Relaxed structures from a DFT study of a neutral Sb atom on Ge's site in H-covered Ge(110)

They can include metastable forms and reference structures, such as a clean host or a free molecule. Learned potentials proposed many of the starting structures, and made any amorphous part.

A slab (Ge107H24Sb, net moment 1 μB), relaxed in r2SCAN+rVV10 with the first 24 atoms held:
132
Lattice="12.0007 0 0 0 11.3144 0 0 0 32.5" pbc="T T F"
H 0 0.889 6
H 4 0.889 6
H 8.001 0.889 6
H 2 3.354 6
H 6 3.354 6
H 10.001 3.354 6
H 0 6.546 6
H 4 6.546 6
H 8.001 6.546 6
H 2 9.011 6
H 6 9.011 6
H 10.001 9.011 6
Ge 0 0 7.257
Ge 4 0 7.257
Ge 8.001 0 7.257
Ge 2 4.243 7.257
Ge 6 4.243 7.257
Ge 10.001 4.243 7.257
Ge 0 5.657 7.257
Ge 4 5.657 7.257
Ge 8.001 5.657 7.257
Ge 2 9.9 7.257
Ge 6 9.9 7.257
Ge 10.001 9.9 7.257
Ge 0 1.416 9.237
Ge 4 1.416 9.237
Ge 8.001 1.416 9.237
Ge 2 2.827 9.237
Ge 6.001 2.827 9.237
Ge 10.001 2.827 9.237
Ge 0 7.073 9.237
Ge 4 7.073 9.236
Ge 8.001 7.073 9.237
Ge 2 8.485 9.237
Ge 6 8.485 9.237
Ge 10.001 8.485 9.237
Ge 0 0 11.231
Ge 4 0 11.231
Ge 8.001 0 11.231
Ge 2 4.243 11.231
Ge 6 4.243 11.231
Ge 10.001 4.243 11.23
Ge 0 5.658 11.231
Ge 4 5.657 11.228
Ge 8.001 5.658 11.231
Ge 2 9.9 11.231
Ge 6.001 9.9 11.231
Ge 10.001 9.9 11.231
Ge 0 1.414 13.229
Ge 4 1.414 13.229
Ge 8.001 1.414 13.229
Ge 2 2.829 13.229
Ge 6.001 2.829 13.23
Ge 10.001 2.83 13.229
Ge 0 7.071 13.229
Ge 4 7.072 13.225
Ge 8.001 7.071 13.229
Ge 2 8.486 13.229
Ge 6.001 8.486 13.229
Ge 10.001 8.487 13.23
Ge -0.001 0.002 15.229
Ge 4 0 15.229
Ge 8.001 0.002 15.229
Ge 1.999 4.242 15.229
Ge 6.001 4.242 15.229
Ge 10.001 4.243 15.228
Ge 0 5.659 15.23
Ge 4 5.655 15.223
Ge 8.001 5.659 15.23
Ge 1.999 9.902 15.227
Ge 6.001 9.902 15.227
Ge 10.001 9.901 15.23
Ge 4 1.414 17.228
Ge 8.002 1.414 17.229
Ge 11.999 1.414 17.229
Ge 1.999 2.828 17.229
Ge 6.001 2.828 17.229
Ge 10.001 2.833 17.229
Ge 4 7.08 17.216
Ge 8.002 7.072 17.23
Ge 11.999 7.072 17.23
Ge 1.998 8.488 17.228
Ge 6.003 8.488 17.228
Ge 10.001 8.491 17.232
Ge 8.002 0.005 19.232
Ge 11.999 0.005 19.232
Ge 2.001 4.25 19.222
Ge 5.999 4.25 19.222
Ge 10 4.244 19.229
Ge -0.001 5.662 19.23
Ge 4 5.66 19.219
Ge 8.001 5.662 19.23
Ge 1.999 9.901 19.225
Ge 6.001 9.901 19.225
Ge 10.001 9.899 19.236
Ge 4 11.313 19.226
Ge 0.005 1.424 21.227
Ge 4 1.408 21.222
Ge 7.995 1.424 21.227
Ge 2.014 2.836 21.215
Ge 5.986 2.836 21.215
Ge 10.001 2.832 21.225
Ge 0.007 7.071 21.228
Ge 4 7.074 21.213
Ge 7.993 7.071 21.228
Ge 2.006 8.485 21.227
Ge 5.994 8.485 21.227
Ge 10.001 8.478 21.229
Ge 10.001 4.265 23.193
Ge 0.004 5.634 23.195
Ge 7.996 5.634 23.195
Ge 1.999 9.919 23.197
Ge 6.001 9.919 23.197
Ge 10.001 9.918 23.193
Ge -0.001 11.303 23.196
Ge 4 11.302 23.201
Ge 8.001 11.303 23.196
Ge 1.936 4.155 23.266
Ge 6.064 4.155 23.265
Sb 4 5.645 23.956
H 4 0.894 24.447
H 1.695 3.155 24.414
H 6.305 3.155 24.414
H 10.001 3.368 24.446
H 1.998 9.02 24.449
H 6.002 9.02 24.449
H 8.009 0.875 24.456
H 11.992 0.875 24.456
H 0.008 6.527 24.452
H 7.993 6.527 24.452
H 10.001 9.03 24.452
H 4 4.969 25.571

A slab (Ge107H24Sb, net moment 0.7 μB), relaxed in r2SCAN+rVV10 with the first 24 atoms held:
132
Lattice="12.0007 0 0 0 11.3144 0 0 0 32.5" pbc="T T F"
H 0 0.889 6
H 4 0.889 6
H 8.001 0.889 6
H 2 3.354 6
H 6 3.354 6
H 10.001 3.354 6
H 0 6.546 6
H 4 6.546 6
H 8.001 6.546 6
H 2 9.011 6
H 6 9.011 6
H 10.001 9.011 6
Ge 0 0 7.257
Ge 4 0 7.257
Ge 8.001 0 7.257
Ge 2 4.243 7.257
Ge 6 4.243 7.257
Ge 10.001 4.243 7.257
Ge 0 5.657 7.257
Ge 4 5.657 7.257
Ge 8.001 5.657 7.257
Ge 2 9.9 7.257
Ge 6 9.9 7.257
Ge 10.001 9.9 7.257
Ge -0.001 1.416 9.238
Ge 4 1.415 9.239
Ge 8.001 1.415 9.238
Ge 2 2.827 9.238
Ge 6.001 2.827 9.238
Ge 10 2.829 9.239
Ge 0 7.072 9.24
Ge 4 7.073 9.237
Ge 8 7.072 9.24
Ge 2 8.486 9.24
Ge 6 8.486 9.24
Ge 10 8.485 9.24
Ge -0.001 0.003 11.235
Ge 4 0.003 11.236
Ge 8.001 0.002 11.235
Ge 2 4.241 11.235
Ge 6 4.24 11.235
Ge 10 4.241 11.237
Ge 0.001 5.657 11.237
Ge 4 5.657 11.23
Ge 7.999 5.657 11.237
Ge 1.999 9.901 11.236
Ge 6 9.902 11.236
Ge 10 9.9 11.236
Ge -0.001 1.412 13.239
Ge 4 1.413 13.241
Ge 8.001 1.412 13.24
Ge 1.999 2.83 13.24
Ge 6.001 2.83 13.24
Ge 10 2.83 13.241
Ge 0.001 7.071 13.237
Ge 4 7.073 13.228
Ge 7.999 7.071 13.237
Ge 2 8.49 13.238
Ge 6 8.49 13.238
Ge 10 8.485 13.236
Ge 4 0.002 15.248
Ge 8.005 -0.001 15.244
Ge 11.996 -0.001 15.244
Ge 1.998 4.243 15.245
Ge 6.002 4.243 15.245
Ge 10 4.245 15.243
Ge 0 5.661 15.242
Ge 4 5.658 15.229
Ge 8 5.661 15.242
Ge 2 9.9 15.245
Ge 6.001 9.9 15.245
Ge 10.001 9.892 15.241
Ge 8.012 1.41 17.247
Ge 11.989 1.411 17.247
Ge 1.991 2.822 17.243
Ge 6.009 2.821 17.243
Ge 4 7.083 17.225
Ge 4 1.414 17.253
Ge 10.001 2.845 17.252
Ge 8.005 7.069 17.251
Ge 11.996 7.069 17.252
Ge 1.991 8.488 17.254
Ge 6.009 8.487 17.254
Ge 10.001 8.493 17.256
Ge 4.001 5.567 19.15
Ge 1.993 9.92 19.246
Ge 6.007 9.92 19.246
Ge 4 0.014 19.267
Ge 8.014 0.015 19.262
Ge 11.987 0.015 19.262
Ge 1.967 4.212 19.258
Ge 6.034 4.212 19.257
Ge 10.001 4.246 19.265
Ge 8.004 5.672 19.264
Ge 11.997 5.672 19.265
Ge 10.001 9.893 19.27
Ge 4 1.413 21.274
Ge 8.011 1.414 21.273
Ge 11.99 1.414 21.274
Ge 1.996 2.82 21.271
Ge 6.005 2.82 21.271
Ge 10.001 2.843 21.27
Sb 4 7.053 21.345
Ge 8.029 7.059 21.287
Ge 11.973 7.059 21.287
Ge 10.001 8.506 21.289
Ge 1.865 8.603 21.303
Ge 6.135 8.602 21.303
Ge 4 0.017 23.272
Ge 8.027 0.034 23.285
Ge 11.973 0.035 23.285
Ge 1.945 4.192 23.289
Ge 6.058 4.191 23.289
Ge 10.001 4.25 23.262
Ge 8.008 5.646 23.274
Ge 11.995 5.647 23.274
Ge 10 9.926 23.273
Ge 1.978 9.977 23.31
Ge 6.021 9.976 23.31
Ge 4.002 5.479 23.462
H 4 0.92 24.523
H 8.057 0.938 24.534
H 11.942 0.938 24.534
H 1.882 3.275 24.527
H 6.121 3.273 24.526
H 10.002 3.363 24.523
H 0.005 6.531 24.536
H 7.996 6.53 24.536
H 1.982 9.044 24.537
H 6.018 9.044 24.538
H 10.001 9.04 24.535
H 4.002 6.416 24.685

A slab (Ge107H24Sb, net moment 0.6 μB), relaxed in r2SCAN+rVV10 with the first 24 atoms held:
132
Lattice="12.0007 0 0 0 11.3144 0 0 0 32.5" pbc="T T F"
H 0 0.889 6
H 4 0.889 6
H 8.001 0.889 6
H 2 3.354 6
H 6 3.354 6
H 10.001 3.354 6
H 0 6.546 6
H 4 6.546 6
H 8.001 6.546 6
H 2 9.011 6
H 6 9.011 6
H 10.001 9.011 6
Ge 0 0 7.257
Ge 4 0 7.257
Ge 8.001 0 7.257
Ge 2 4.243 7.257
Ge 6 4.243 7.257
Ge 10.001 4.243 7.257
Ge 0 5.657 7.257
Ge 4 5.657 7.257
Ge 8.001 5.657 7.257
Ge 2 9.9 7.257
Ge 6 9.9 7.257
Ge 10.001 9.9 7.257
Ge 0 1.413 9.24
Ge 4.001 1.413 9.241
Ge 8.001 1.414 9.239
Ge 2 2.826 9.239
Ge 6.001 2.826 9.239
Ge 10.001 2.827 9.239
Ge 0.001 7.073 9.239
Ge 4 7.074 9.235
Ge 8 7.073 9.239
Ge 2 8.487 9.24
Ge 6.001 8.487 9.239
Ge 10.001 8.486 9.24
Ge -0.001 0.002 11.239
Ge 4.001 0.001 11.241
Ge 8.002 0.002 11.238
Ge 2 4.24 11.234
Ge 6.001 4.241 11.235
Ge 10.001 4.244 11.233
Ge 0.001 5.657 11.233
Ge 4 5.656 11.224
Ge 8 5.657 11.234
Ge 2 9.899 11.239
Ge 6.001 9.899 11.239
Ge 10.001 9.898 11.239
Ge 4 1.414 13.245
Ge 8.005 1.417 13.24
Ge 11.996 1.417 13.24
Ge 1.999 2.83 13.239
Ge 6.001 2.831 13.24
Ge 10 2.837 13.237
Ge 0 7.065 13.238
Ge 4.001 7.07 13.222
Ge 8.001 7.065 13.239
Ge 1.998 8.485 13.242
Ge 6.003 8.485 13.242
Ge 10.001 8.481 13.239
Ge 4 0.002 15.249
Ge 8.013 0.003 15.24
Ge 11.988 0.003 15.24
Ge 1.99 4.239 15.249
Ge 4 5.644 15.216
Ge 8.006 5.66 15.25
Ge 11.995 5.659 15.249
Ge 1.991 9.91 15.238
Ge 6.009 9.909 15.238
Ge 10 9.885 15.246
Ge 6.01 4.24 15.25
Ge 10 4.234 15.254
Ge 3.999 7.169 17.132
Ge 1.99 2.8 17.238
Ge 6.011 2.8 17.239
Ge 4 1.398 17.266
Ge 8.014 1.389 17.261
Ge 11.986 1.389 17.261
Ge 10 2.829 17.266
Ge 8.005 7.064 17.26
Ge 11.995 7.064 17.259
Ge 1.966 8.522 17.257
Ge 6.034 8.522 17.257
Ge 10 8.492 17.266
Ge 4 0.003 19.281
Ge 8.005 0 19.286
Ge 11.996 0 19.286
Ge 1.862 4.132 19.287
Ge 6.139 4.132 19.288
Ge 10 4.226 19.282
Sb 4.001 5.667 19.302
Ge 8.032 5.679 19.283
Ge 11.97 5.679 19.283
Ge 2.001 9.9 19.286
Ge 5.999 9.9 19.287
Ge 10 9.889 19.283
Ge 4.001 1.397 21.293
Ge 8.02 1.386 21.309
Ge 11.983 1.386 21.308
Ge 1.988 2.793 21.325
Ge 6.015 2.792 21.325
Ge 10.002 2.827 21.292
Ge 8.005 7.068 21.299
Ge 11.995 7.068 21.299
Ge 1.966 8.523 21.316
Ge 6.034 8.523 21.316
Ge 10 8.493 21.297
Ge 4 7.172 21.461
Ge 10.002 4.249 23.272
Ge 1.989 4.251 23.28
Ge 6.014 4.252 23.279
Ge 4.001 5.62 23.343
Ge 8.009 5.642 23.276
Ge 11.995 5.642 23.276
Ge 1.988 9.935 23.303
Ge 6.013 9.935 23.303
Ge 10.001 9.89 23.296
Ge 4.001 11.305 23.285
Ge 8.022 11.301 23.304
Ge 11.98 11.302 23.304
H 4 0.902 24.528
H 1.985 3.36 24.538
H 6.017 3.36 24.537
H 10.001 3.362 24.533
H 0 6.533 24.533
H 8.003 6.533 24.533
H 2 9.022 24.545
H 6.003 9.022 24.545
H 10.003 8.984 24.544
H 8.036 0.893 24.551
H 11.964 0.894 24.551
H 4.001 6.46 24.635

A slab (Ge107H24Sb, net moment 0.6 μB), relaxed in r2SCAN+rVV10 with the first 24 atoms held:
132
Lattice="12.0007 0 0 0 11.3144 0 0 0 32.5" pbc="T T F"
H 0 0.889 6
H 4 0.889 6
H 8.001 0.889 6
H 2 3.354 6
H 6 3.354 6
H 10.001 3.354 6
H 0 6.546 6
H 4 6.546 6
H 8.001 6.546 6
H 2 9.011 6
H 6 9.011 6
H 10.001 9.011 6
Ge 0 0 7.257
Ge 4 0 7.257
Ge 8.001 0 7.257
Ge 2 4.243 7.257
Ge 6 4.243 7.257
Ge 10.001 4.243 7.257
Ge 0 5.657 7.257
Ge 4 5.657 7.257
Ge 8.001 5.657 7.257
Ge 2 9.9 7.257
Ge 6 9.9 7.257
Ge 10.001 9.9 7.257
Ge 4 1.414 9.243
Ge 8.001 1.414 9.241
Ge 11.999 1.413 9.241
Ge 1.999 2.828 9.241
Ge 6 2.828 9.241
Ge 10 2.829 9.241
Ge 0 7.072 9.238
Ge 4 7.076 9.231
Ge 7.999 7.072 9.239
Ge 1.999 8.487 9.24
Ge 6.001 8.486 9.239
Ge 10.001 8.483 9.238
Ge 4.001 0 11.243
Ge 1.996 4.242 11.239
Ge 6.001 4.243 11.24
Ge 9.998 4.246 11.237
Ge 3.999 5.657 11.219
Ge 7.999 5.662 11.237
Ge 11.999 5.661 11.237
Ge 1.999 9.899 11.239
Ge 6.002 9.899 11.237
Ge 10.001 9.892 11.236
Ge 8.006 11.312 11.237
Ge 11.996 11.312 11.238
Ge 3.999 1.412 13.246
Ge 8.012 1.41 13.237
Ge 11.986 1.412 13.237
Ge 1.991 2.819 13.235
Ge 6.01 2.819 13.235
Ge 10 2.843 13.243
Ge 3.999 7.084 13.209
Ge 8.005 7.068 13.246
Ge 11.993 7.067 13.246
Ge 1.989 8.488 13.245
Ge 6.009 8.488 13.244
Ge 10 8.494 13.25
Ge 4.002 5.559 15.124
Ge 1.986 9.928 15.232
Ge 6.009 9.927 15.233
Ge 3.999 0.015 15.262
Ge 8.014 0.022 15.257
Ge 11.985 0.024 15.256
Ge 1.966 4.207 15.252
Ge 6.035 4.207 15.253
Ge 10 4.235 15.264
Ge 8.007 5.664 15.257
Ge 11.996 5.664 15.257
Ge 9.999 9.898 15.263
Ge 3.999 1.411 17.279
Ge 8.004 1.411 17.283
Ge 11.996 1.412 17.283
Ge 2 2.826 17.282
Ge 6 2.826 17.282
Ge 10 2.837 17.282
Ge 8.03 7.05 17.282
Ge 11.968 7.05 17.28
Sb 3.998 7.064 17.287
Ge 10 8.503 17.282
Ge 1.86 8.598 17.282
Ge 6.138 8.596 17.283
Ge 3.999 0.019 19.297
Ge 8.013 0.026 19.311
Ge 11.985 0.028 19.311
Ge 1.968 4.205 19.312
Ge 6.035 4.204 19.313
Ge 10.002 4.232 19.301
Ge 8.008 5.661 19.302
Ge 11.997 5.662 19.302
Ge 1.987 9.931 19.328
Ge 6.009 9.93 19.329
Ge 9.999 9.902 19.298
Ge 4.003 5.56 19.447
Ge 4 1.414 21.31
Ge 8.015 1.412 21.328
Ge 11.986 1.413 21.328
Ge 1.991 2.819 21.327
Ge 6.01 2.818 21.327
Ge 10.001 2.845 21.321
Ge 8.006 7.07 21.303
Ge 11.995 7.069 21.303
Ge 1.991 8.486 21.306
Ge 6.01 8.487 21.308
Ge 10.001 8.491 21.299
Ge 4.001 7.084 21.361
Ge 1.995 4.263 23.294
Ge 6.003 4.263 23.293
Ge 9.999 4.274 23.295
Ge 3.999 5.644 23.33
Ge 0 5.655 23.289
Ge 7.998 5.656 23.289
Ge 2 9.91 23.287
Ge 6.005 9.911 23.288
Ge 10.003 9.895 23.293
Ge 4.002 11.293 23.28
Ge 8.01 11.288 23.296
Ge 11.996 11.288 23.296
H 4 0.873 24.536
H 0.004 6.56 24.537
H 7.99 6.561 24.537
H 2.007 9.008 24.537
H 5.999 9.01 24.539
H 10.005 8.989 24.54
H 8.008 0.86 24.556
H 11.995 0.86 24.556
H 1.987 3.371 24.552
H 6.016 3.37 24.55
H 10.001 3.382 24.551
H 3.997 6.515 24.602

A slab (Ge107H24Sb, net moment 0.4 μB), relaxed in r2SCAN+rVV10 with the first 24 atoms held:
132
Lattice="12.0007 0 0 0 11.3144 0 0 0 32.5" pbc="T T F"
H 0 0.889 6
H 4 0.889 6
H 8.001 0.889 6
H 2 3.354 6
H 6 3.354 6
H 10.001 3.354 6
H 0 6.546 6
H 4 6.546 6
H 8.001 6.546 6
H 2 9.011 6
H 6 9.011 6
H 10.001 9.011 6
Ge 0 0 7.257
Ge 4 0 7.257
Ge 8.001 0 7.257
Ge 2 4.243 7.257
Ge 6 4.243 7.257
Ge 10.001 4.243 7.257
Ge 0 5.657 7.257
Ge 4 5.657 7.257
Ge 8.001 5.657 7.257
Ge 2 9.9 7.257
Ge 6 9.9 7.257
Ge 10.001 9.9 7.257
Ge 4 1.413 9.243
Ge 8.012 1.414 9.237
Ge 11.99 1.414 9.238
Ge 1.993 2.817 9.233
Ge 6.009 2.818 9.234
Ge 10.001 2.839 9.243
Ge 4.001 7.09 9.22
Ge 8.007 7.069 9.245
Ge 11.995 7.069 9.245
Ge 1.989 8.488 9.246
Ge 6.012 8.488 9.245
Ge 10.001 8.493 9.248
Ge 4.002 5.561 11.124
Ge 8.016 0.024 11.248
Ge 11.986 0.024 11.249
Ge 1.967 4.207 11.245
Ge 6.035 4.207 11.245
Ge 8.008 5.663 11.249
Ge 11.996 5.663 11.249
Ge 1.988 9.93 11.226
Ge 6.013 9.929 11.226
Ge 4.001 0.015 11.254
Ge 10.001 4.234 11.255
Ge 10.001 9.898 11.255
Ge 4 1.41 13.271
Ge 8.006 1.411 13.273
Ge 11.995 1.412 13.273
Ge 2 2.825 13.272
Ge 6.001 2.825 13.272
Ge 10.001 2.838 13.273
Ge 8.032 7.049 13.273
Ge 11.969 7.049 13.272
Sb 4 7.067 13.279
Ge 10.001 8.503 13.272
Ge 1.861 8.597 13.274
Ge 6.141 8.596 13.273
Ge 4 0.016 15.29
Ge 8.015 0.024 15.3
Ge 11.985 0.024 15.3
Ge 1.966 4.206 15.302
Ge 6.035 4.206 15.302
Ge 10.001 4.235 15.292
Ge 8.006 5.664 15.297
Ge 11.995 5.663 15.297
Ge 1.988 9.929 15.323
Ge 6.011 9.929 15.323
Ge 10 9.898 15.292
Ge 4.001 5.558 15.437
Ge 4 1.412 17.307
Ge 8.013 1.41 17.32
Ge 11.987 1.411 17.32
Ge 1.991 2.819 17.321
Ge 6.009 2.819 17.321
Ge 10 2.843 17.313
Ge 8.005 7.068 17.308
Ge 11.995 7.068 17.307
Ge 1.99 8.488 17.31
Ge 6.009 8.489 17.31
Ge 10 8.494 17.304
Ge 4 7.083 17.352
Ge 1.997 4.244 19.317
Ge 6.002 4.244 19.317
Ge 10 4.248 19.317
Ge -0.001 5.665 19.318
Ge 4 5.659 19.346
Ge 8 5.665 19.318
Ge 1.999 9.896 19.319
Ge 6.001 9.896 19.32
Ge 10.001 9.889 19.321
Ge 4 11.313 19.31
Ge 8.005 11.311 19.319
Ge 11.997 11.311 19.319
Ge 4 1.414 21.308
Ge 8.002 1.413 21.315
Ge 11.999 1.413 21.315
Ge 1.999 2.828 21.314
Ge 6.001 2.828 21.314
Ge 10.001 2.83 21.314
Ge 0.001 7.071 21.321
Ge 4 7.072 21.343
Ge 7.999 7.071 21.321
Ge 2 8.487 21.323
Ge 6 8.487 21.324
Ge 10.001 8.483 21.323
Ge 2.001 4.251 23.295
Ge 6.002 4.251 23.295
Ge 10.002 4.255 23.292
Ge 0.002 5.637 23.293
Ge 4.001 5.635 23.312
Ge 8.001 5.637 23.293
Ge 1.999 9.922 23.294
Ge 6 9.922 23.294
Ge 10 9.918 23.294
Ge 4 11.306 23.288
Ge 8.002 11.304 23.294
Ge 11.999 11.304 23.294
H 4 0.891 24.54
H 8.003 0.884 24.549
H 11.997 0.885 24.549
H 1.996 3.352 24.547
H 6.008 3.352 24.547
H 10.002 3.358 24.546
H 0.002 6.531 24.548
H 8 6.532 24.548
H 4.001 6.516 24.576
H 2.003 9.03 24.551
H 5.998 9.03 24.551
H 10 9.026 24.551

A slab (Ge107H23Sb), relaxed in r2SCAN+rVV10 with the first 24 atoms held:
131
Lattice="12.0007 0 0 0 11.3144 0 0 0 32.5" pbc="T T F"
H 0 0.889 6
H 4 0.889 6
H 8.001 0.889 6
H 2 3.354 6
H 6 3.354 6
H 10.001 3.354 6
H 0 6.546 6
H 4 6.546 6
H 8.001 6.546 6
H 2 9.011 6
H 6 9.011 6
H 10.001 9.011 6
Ge 0 0 7.257
Ge 4 0 7.257
Ge 8.001 0 7.257
Ge 2 4.243 7.257
Ge 6 4.243 7.257
Ge 10.001 4.243 7.257
Ge 0 5.657 7.257
Ge 4 5.657 7.257
Ge 8.001 5.657 7.257
Ge 2 9.9 7.257
Ge 6 9.9 7.257
Ge 10.001 9.9 7.257
Ge 0 1.416 9.237
Ge 4 1.416 9.237
Ge 8 1.416 9.237
Ge 2 2.827 9.237
Ge 6 2.827 9.237
Ge 10.001 2.827 9.237
Ge 0 7.073 9.237
Ge 4 7.073 9.238
Ge 8 7.073 9.237
Ge 2 8.484 9.237
Ge 6 8.484 9.237
Ge 10.001 8.485 9.237
Ge 0 0 11.23
Ge 4 0 11.23
Ge 8 0 11.23
Ge 2 4.243 11.23
Ge 6 4.243 11.23
Ge 10.001 4.243 11.23
Ge 0 5.657 11.23
Ge 4 5.658 11.232
Ge 8 5.657 11.23
Ge 2 9.9 11.23
Ge 6 9.9 11.23
Ge 10.001 9.9 11.23
Ge 0 1.414 13.229
Ge 4 1.414 13.228
Ge 8 1.414 13.229
Ge 2 2.829 13.228
Ge 6 2.829 13.228
Ge 10.001 2.828 13.228
Ge 0 7.071 13.228
Ge 4 7.071 13.233
Ge 8 7.071 13.228
Ge 2 8.486 13.228
Ge 6 8.486 13.228
Ge 10.001 8.486 13.228
Ge 0 0 15.228
Ge 4 0.001 15.228
Ge 8 0 15.228
Ge 2 4.243 15.227
Ge 6 4.243 15.227
Ge 10.001 4.243 15.226
Ge 0 5.658 15.227
Ge 4 5.659 15.235
Ge 8.001 5.658 15.227
Ge 2.001 9.899 15.228
Ge 6 9.899 15.228
Ge 10.001 9.9 15.227
Ge -0.001 1.414 17.227
Ge 4 1.414 17.227
Ge 8.001 1.414 17.227
Ge 2 2.829 17.226
Ge 6.001 2.829 17.226
Ge 10.001 2.83 17.226
Ge -0.001 7.071 17.227
Ge 4 7.071 17.24
Ge 8.001 7.071 17.227
Ge 2 8.485 17.227
Ge 6.001 8.485 17.227
Ge 10.001 8.488 17.227
Ge 0.001 0.003 19.227
Ge 8 0.003 19.227
Ge 1.997 4.243 19.223
Ge 6.003 4.243 19.223
Ge 10.001 4.244 19.224
Ge -0.001 5.661 19.227
Ge 4 5.651 19.24
Ge 8.001 5.661 19.227
Ge 1.999 9.899 19.224
Ge 6.002 9.899 19.224
Ge 10.001 9.901 19.227
Ge 4 11.313 19.223
Ge 0.002 1.418 21.222
Ge 4 1.408 21.22
Ge 7.998 1.418 21.222
Ge 2.008 2.828 21.214
Ge 5.992 2.828 21.214
Ge 10.001 2.828 21.218
Ge 0.001 7.074 21.223
Ge 4 7.067 21.239
Ge 7.999 7.074 21.223
Ge 2.003 8.488 21.22
Ge 5.998 8.488 21.22
Ge 10.001 8.486 21.221
Ge 1.989 4.243 23.197
Ge 6.012 4.243 23.197
Ge 10 4.255 23.189
Ge 8.004 5.636 23.19
Ge 11.997 5.636 23.19
Ge 1.998 9.917 23.195
Ge 6.002 9.917 23.194
Ge 10.001 9.917 23.193
Ge -0.001 11.302 23.194
Ge 4 11.297 23.197
Ge 8.001 11.302 23.194
Sb 4 5.891 23.615
H 4 0.883 24.447
H 8.002 0.881 24.45
H 11.999 0.881 24.45
H 1.932 3.327 24.437
H 6.068 3.327 24.436
H 10 3.36 24.443
H 0.002 6.528 24.447
H 7.997 6.528 24.447
H 1.996 9.02 24.448
H 6.005 9.021 24.448
H 10.001 9.023 24.447
